Relaxed structures: Fm-3m NiSi2(111) on Fd-3m Si(111)

1 cell of NiSi2(111) on 1 of Si(111), with [01-1] along [10-1]; the film is strained by +1.1% and +1.1% in the plane and −0.6% along its normal. The learned potential PET-MAD placed the film on the substrate, for up to three pairs of terminations. DFT then relaxed up to 6 Å on each side of the interface, with the rest of the substrate held and the rest of the film rigid, and the same atoms of each slab alone.

The strained slab of Fm-3m NiSi2(111) alone (4 Ni and 8 Si atoms), relaxed in r2SCAN+rVV10:
12
Lattice="3.8403 0 0 -1.9202 3.3258 0 0 0 24" pbc="T T F"
Si 0.022 2.199 6.703
Ni -1.897 3.307 7.409
Si 1.945 1.089 8.091
Si -1.905 3.311 9.685
Ni 1.932 1.096 10.452
Si 0.01 2.206 11.214
Si 1.906 1.111 12.787
Ni -0.015 2.22 13.52
Si 3.826 0.002 14.299
Si -0.019 2.22 15.883
Ni 3.822 0.003 16.584
Si 1.903 1.111 17.331
